Relaxed structures: P3221 SiO2(10-10) on C2/c BiVO4(010)

1 cell of SiO2(10-10) on 1 of BiVO4(010), with [1-210] along [001]; the film is strained by +4.9% and −4.9% in the plane and +0.6% along its normal. The learned potential PET-MAD placed the film on the substrate, for up to three pairs of terminations. DFT then relaxed up to 6 Å on each side of the interface, with the rest of the substrate held and the rest of the film rigid, and the same atoms of each slab alone.

The strained slab of P3221 SiO2(10-10) alone (30 O and 15 Si atoms), relaxed in r2SCAN+rVV10:
45
Lattice="5.1104 0 0 0.0016 5.1177 0 0 0 34.56" pbc="T T F"
O 2.616 1.337 6.818
O 4.231 3.644 6.91
Si 2.973 2.664 7.498
O 1.72 3.744 7.711
Si 0.292 4.34 7.685
O 0.034 0.394 8.698
O 3.555 2.504 9.067
Si 4.181 1.194 9.752
O 3.091 0.145 10.303
O 0.003 1.698 10.973
O 1.127 3.999 11.457
Si 2.604 4.616 11.695
Si 0.051 2.931 12.025
O 3.673 3.518 12.251
O 2.524 0.665 12.804
O 0.604 2.371 13.431
Si 1.576 1.208 13.987
O 0.604 0.046 14.544
O 2.526 1.754 15.167
O 3.673 4.018 15.724
Si 0.051 4.604 15.949
Si 2.606 2.931 16.271
O 1.118 3.518 16.497
O 5.08 0.665 17.05
O 3.159 2.371 17.676
Si 4.131 1.208 18.232
O 3.159 0.046 18.789
O 5.081 1.754 19.413
O 1.118 4.018 19.969
Si 2.606 4.604 20.194
Si 0.051 2.931 20.516
O 3.673 3.518 20.742
O 2.524 0.665 21.295
O 0.581 2.348 21.924
Si 1.562 1.192 22.471
O 0.634 5.102 23.022
O 2.484 1.741 23.672
O 3.877 3.823 24.388
Si 0.182 4.585 24.479
Si 2.687 2.834 24.842
O 1.328 3.648 25.103
O 5.09 0.762 25.449
O 3.034 2.089 26.24
Si 4.008 0.889 26.651
O 3.878 5.048 27.805

The interface (8 Bi, 62 O, 15 Si and 8 V atoms), relaxed in r2SCAN+rVV10:
93
Lattice="5.1104 0 0 0.0016 5.1177 0 0 0 57.6" pbc="T T F"
O 2.017 1.145 6.728
O 0.517 3.979 6.732
V 1.276 0.001 7.67
Bi 3.841 2.563 7.703
O 5.075 0.831 8.576
O 2.606 4.291 8.556
O 2.585 1.801 9.515
O 5.09 3.321 9.508
V 1.279 2.558 10.411
Bi 3.837 5.117 10.413
O 0.594 1.327 11.356
O 1.96 3.794 11.351
O 3.12 1.288 12.458
O 4.547 3.829 12.458
Bi 1.278 0 13.375
V 3.834 2.559 13.38
O 0 1.835 14.296
O 2.557 3.282 14.296
O 2.556 0.724 15.335
O 0.001 4.394 15.335
V 3.833 0 16.251
Bi 1.278 2.559 16.256
O 4.546 1.271 17.173
O 3.121 3.847 17.173
O 1.991 1.271 18.241
O 0.566 3.847 18.241
V 1.278 0 19.162
Bi 3.834 2.559 19.157
O 0.001 0.724 20.078
O 2.556 4.394 20.078
O 2.555 1.835 21.117
O 0.001 3.282 21.117
Bi 3.833 0 22.038
V 1.278 2.559 22.033
O 0.565 1.288 22.955
O 1.992 3.83 22.955
O 3.103 1.245 23.979
O 4.556 3.832 24.021
V 3.822 2.538 24.904
Bi 1.318 5.11 24.898
O 2.551 3.253 25.806
O 5.066 1.878 25.86
O 2.753 0.664 26.773
O 0.251 4.482 27.136
V 3.833 5.056 27.801
Bi 1.223 2.678 27.984
O 3.104 3.735 28.489
O 4.135 1.161 29.087
O 0.718 3.365 29.909
O 2.082 0.44 30.476
Si 3.598 0.999 30.647
Si 0.984 4.473 31.028
O 4.674 0.066 31.394
O 3.481 2.369 31.482
O 1.581 3.908 32.423
Si 2.644 2.762 32.815
O 1.793 1.504 33.358
O 3.678 3.234 33.959
O 4.855 0.361 34.548
Si 1.233 0.944 34.763
Si 3.788 4.392 35.084
O 2.3 4.978 35.309
O 1.151 2.126 35.863
O 4.341 3.832 36.489
Si 0.203 2.669 37.045
O 4.341 1.507 37.602
O 1.152 3.215 38.226
O 2.298 0.361 38.782
Si 3.786 0.947 39.007
Si 1.233 4.392 39.329
O 4.855 4.978 39.555
O 3.706 2.126 40.108
O 1.785 3.832 40.735
Si 2.758 2.669 41.29
O 1.786 1.507 41.847
O 3.707 3.215 42.471
O 4.853 0.361 43.027
Si 1.231 0.947 43.252
Si 3.788 4.392 43.574
O 2.3 4.978 43.8
O 1.151 2.126 44.353
O 4.318 3.808 44.982
Si 0.189 2.653 45.529
O 4.37 1.445 46.08
O 1.111 3.202 46.73
O 2.503 0.166 47.446
Si 3.918 0.928 47.538
Si 1.314 4.294 47.9
O 5.066 5.109 48.162
O 3.717 2.223 48.507
O 1.66 3.55 49.298
Si 2.635 2.349 49.709
O 2.503 1.391 50.864

The interface (8 Bi, 62 O, 15 Si and 8 V atoms), relaxed in r2SCAN+rVV10:
93
Lattice="5.1104 0 0 0.0016 5.1177 0 0 0 57.6" pbc="T T F"
O 2.017 1.145 7.077
O 0.517 3.979 7.082
V 1.276 0.001 8.019
Bi 3.841 2.563 8.053
O 5.075 0.831 8.925
O 2.606 4.291 8.905
O 2.585 1.801 9.864
O 5.09 3.321 9.857
V 1.279 2.558 10.76
Bi 3.837 5.117 10.762
O 0.594 1.327 11.706
O 1.96 3.794 11.7
O 3.12 1.288 12.808
O 4.547 3.829 12.808
Bi 1.278 0 13.724
V 3.834 2.559 13.729
O 0 1.835 14.646
O 2.557 3.282 14.646
O 2.556 0.724 15.684
O 0.001 4.394 15.684
V 3.833 0 16.6
Bi 1.278 2.559 16.605
O 4.546 1.271 17.522
O 3.121 3.847 17.522
O 1.991 1.271 18.59
O 0.566 3.847 18.59
V 1.278 0 19.512
Bi 3.834 2.559 19.507
O 0.001 0.724 20.428
O 2.556 4.394 20.428
O 2.555 1.835 21.466
O 0.001 3.282 21.466
Bi 3.833 0 22.387
V 1.278 2.559 22.382
O 0.565 1.288 23.304
O 1.992 3.83 23.304
O 4.556 3.82 24.32
O 3.106 1.256 24.402
Bi 1.301 0.014 25.256
V 3.856 2.572 25.271
O 0.031 1.884 26.193
O 2.639 3.312 26.204
O 2.408 0.744 27.263
O 5.014 4.473 27.305
V 3.834 0.182 28.131
Bi 1.329 2.415 28.308
O 4.472 1.55 28.842
O 3.227 4.238 29.437
O 1.796 1.253 30.041
Si 2.368 5.014 30.628
O 1.215 3.945 31.043
O 3.306 0.157 31.919
O 4.597 2.42 32.209
Si 0.859 3.218 32.453
Si 3.458 1.479 32.851
O 2.049 2.248 32.953
O 0.668 4.343 33.598
O 3.936 0.986 34.315
Si 4.876 4.882 34.817
O 3.911 3.715 35.367
O 0.745 0.276 35.989
O 1.892 2.54 36.546
Si 3.38 3.126 36.771
Si 0.825 1.453 37.093
O 4.447 2.04 37.319
O 3.3 4.305 37.872
O 1.378 0.893 38.498
Si 2.352 4.848 39.054
O 1.379 3.686 39.611
O 3.3 0.276 40.235
O 4.447 2.54 40.791
Si 0.825 3.126 41.016
Si 3.38 1.453 41.338
O 1.892 2.04 41.564
O 0.745 4.305 42.117
O 3.933 0.893 42.744
Si 4.907 4.848 43.299
O 3.935 3.686 43.856
O 0.745 0.276 44.48
O 1.892 2.54 45.036
Si 3.38 3.126 45.261
Si 0.821 1.443 45.587
O 4.456 2.059 45.831
O 3.332 4.354 46.32
O 1.309 0.801 46.983
Si 2.404 4.873 47.534
O 1.776 3.578 48.245
O 3.366 0.559 48.584
Si 3.606 1.739 49.593
O 5.037 2.336 49.576
Si 1.183 3.413 49.808
O 2.433 2.409 50.394
O 0.83 4.722 50.521

The strained slab of P3221 SiO2(10-10) alone (30 O and 15 Si atoms), relaxed in r2SCAN+rVV10:
45
Lattice="5.1104 0 0 0.0016 5.1177 0 0 0 34.56" pbc="T T F"
O 1.986 1.178 6.927
Si 2.184 0.102 7.963
O 1.25 3.977 8.332
O 3.301 0.166 9.143
O 4.684 2.38 9.48
Si 0.919 3.219 9.722
Si 3.521 1.468 10.098
O 2.12 2.253 10.197
O 0.701 4.313 10.894
O 3.963 0.955 11.565
Si 4.896 4.862 12.099
O 3.921 3.705 12.655
O 0.748 0.273 13.278
O 1.895 2.538 13.834
Si 3.384 3.123 14.059
Si 0.829 1.451 14.381
O 4.451 2.037 14.607
O 3.304 4.302 15.16
O 1.381 0.89 15.787
Si 2.355 4.845 16.342
O 1.383 3.683 16.899
O 3.303 0.273 17.523
O 4.451 2.538 18.079
Si 0.828 3.123 18.304
Si 3.384 1.451 18.626
O 1.896 2.037 18.852
O 0.749 4.302 19.405
O 3.937 0.89 20.032
Si 4.91 4.845 20.587
O 3.938 3.683 21.144
O 0.748 0.273 21.768
O 1.895 2.538 22.324
Si 3.384 3.123 22.549
Si 0.825 1.44 22.875
O 4.459 2.056 23.119
O 3.335 4.351 23.608
O 1.313 0.798 24.271
Si 2.407 4.87 24.822
O 1.779 3.575 25.533
O 3.37 0.556 25.873
Si 3.61 1.736 26.881
O 5.04 2.333 26.864
Si 1.186 3.411 27.096
O 2.437 2.406 27.682
O 0.834 4.719 27.809
